Relaxed structures from a DFT study of the (001) twin boundary in monoclinic ZrO2

They can include metastable forms and reference structures, such as a clean host or a free molecule. Learned potentials proposed many of the starting structures, and made any amorphous part.

One form of the boundary (56 O and 28 Zr atoms), relaxed in r2SCAN:
84
Lattice="5.1531 0 0 0 5.2251 0 0 -0.7158 37.0473" pbc="T T T"
O 2.798 3.947 0.142
O 4.724 1.648 0.736
Zr 1.231 2.837 1.12
Zr 3.485 0.226 1.524
O 5.141 4.255 1.914
O 1.922 1.336 2.5
O 2.357 3.896 2.795
O 4.302 0.985 3.363
Zr 0.792 5.006 3.772
Zr 3.045 2.379 4.168
O 4.679 3.623 4.602
O 1.505 1.265 5.134
O 1.917 3.927 5.458
O 3.899 1.585 5.972
Zr 0.329 2.851 6.436
Zr 2.654 0.2 6.808
O 4.198 4.146 7.348
O 1.147 1.368 7.759
O 1.443 3.957 8.108
O 3.651 1.113 8.557
Zr 5.061 -0.179 9.262
Zr 2.291 2.434 9.262
O 3.651 3.754 9.966
O 1.443 0.911 10.416
O 1.147 3.5 10.765
O 4.198 0.722 11.176
Zr 2.654 4.667 11.716
Zr 0.329 2.016 12.088
O 3.899 3.282 12.551
O 1.917 0.94 13.065
O 1.505 3.602 13.39
O 4.679 1.244 13.922
Zr 3.045 2.488 14.355
Zr 0.792 -0.139 14.752
O 4.302 3.882 15.16
O 2.357 0.972 15.729
O 1.922 3.531 16.023
O 5.141 0.613 16.609
Zr 3.485 4.642 16.999
Zr 1.231 2.03 17.403
O 4.724 3.219 17.788
O 2.798 0.92 18.381
O 2.356 3.589 18.666
O 0.429 1.29 19.259
Zr 3.922 2.48 19.644
Zr 1.668 -0.132 20.048
O 0.012 3.897 20.438
O 3.231 0.979 21.024
O 2.796 3.538 21.319
O 0.851 0.627 21.887
Zr 4.361 4.649 22.296
Zr 2.108 2.022 22.692
O 0.474 3.265 23.125
O 3.648 0.907 23.657
O 3.236 3.569 23.982
O 1.254 1.227 24.496
Zr 4.824 2.493 24.959
Zr 2.499 -0.158 25.332
O 0.955 3.788 25.872
O 4.006 1.01 26.283
O 3.71 3.599 26.631
O 1.502 0.755 27.081
Zr 0.092 -0.537 27.785
Zr 2.863 2.076 27.785
O 1.502 3.396 28.49
O 3.71 0.553 28.94
O 4.006 3.142 29.288
O 0.955 0.364 29.699
Zr 2.499 4.309 30.239
Zr 4.824 1.658 30.612
O 1.254 2.924 31.075
O 3.236 0.582 31.589
O 3.648 3.244 31.914
O 0.474 0.886 32.446
Zr 2.108 2.13 32.879
Zr 4.361 -0.497 33.275
O 0.851 3.524 33.684
O 2.796 0.614 34.252
O 3.231 3.173 34.547
O 0.012 0.255 35.133
Zr 1.668 4.284 35.523
Zr 3.922 1.672 35.927
O 0.429 2.862 36.312
O 2.356 0.563 36.905
